Relaxed crystal structures

Eu4Se3F4 (Amm2), relaxed in r2SCAN:
{"group": "Amm2", "cell": {"a": 8.885, "b": 4.038, "c": 12.704}, "sites": [["Eu", "2a", 0, 0, 0], ["Eu", "2b", 0.5, 0, 0.0189], ["Eu", "4c", 0.2355, 0, 0.7204], ["Se", "2a", 0, 0, 0.3188], ["Se", "4c", 0.3341, 0, 0.3853], ["F", "2a", 0, 0, 0.604], ["F", "2b", 0.5, 0, 0.6428], ["F", "4c", 0.2454, 0, 0.1054]]}

EuF2 (Pnma), relaxed in r2SCAN:
{"group": "Pnma", "cell": {"a": 6.277, "b": 3.788, "c": 7.422}, "sites": [["Eu", "4c", 0.2488, 0.25, 0.1166], ["F", "4c", 0.3584, 0.25, 0.4305], ["F", "4c", 0.9716, 0.25, 0.6674]]}

Eu2MgF6 (P-3m1), relaxed in r2SCAN:
{"group": "P-3m1", "cell": {"a": 5.587, "c": 4.185}, "sites": [["Mg", "1a", 0, 0, 0], ["Eu", "2d", "1/3", "2/3", 0.7305], ["F", "6i", 0.1745, 0.8255, 0.2392]]}

Ba2MgF6 (P-3m1), relaxed in r2SCAN:
{"group": "P-3m1", "cell": {"a": 5.747, "c": 4.492}, "sites": [["Mg", "1a", 0, 0, 0], ["Ba", "2d", "1/3", "2/3", 0.7283], ["F", "6i", 0.1696, 0.8304, 0.2316]]}

Eu2MgF6 (P-3), relaxed in r2SCAN:
{"group": "P-3", "cell": {"a": 5.733, "c": 4.078}, "sites": [["Eu", "2d", "1/3", "2/3", 0.2702], ["Mg", "1a", 0, 0, 0], ["F", "6g", 0.1045, 0.3466, 0.7642]]}

LiEuF3 (P63/m), relaxed in r2SCAN:
{"group": "P6_3/m", "cell": {"a": 5.45, "c": 4.402}, "sites": [["Eu", "2c", "1/3", "2/3", 0.25], ["Li", "2b", 0, 0, 0], ["F", "6h", 0.8726, 0.6634, 0.25]]}

LiEuF3 (P63/m), relaxed in HSE06:
{"group": "P6_3/m", "cell": {"a": 5.521, "c": 4.443}, "sites": [["Eu", "2c", "1/3", "2/3", 0.25], ["Li", "2b", 0, 0, 0], ["F", "6h", 0.8835, 0.6657, 0.25]]}

EuSe (Fm-3m), relaxed in r2SCAN:
{"group": "Fm-3m", "cell": {"a": 6.122}, "sites": [["Eu", "4a", 0, 0, 0], ["Se", "4b", 0.5, 0.5, 0.5]]}
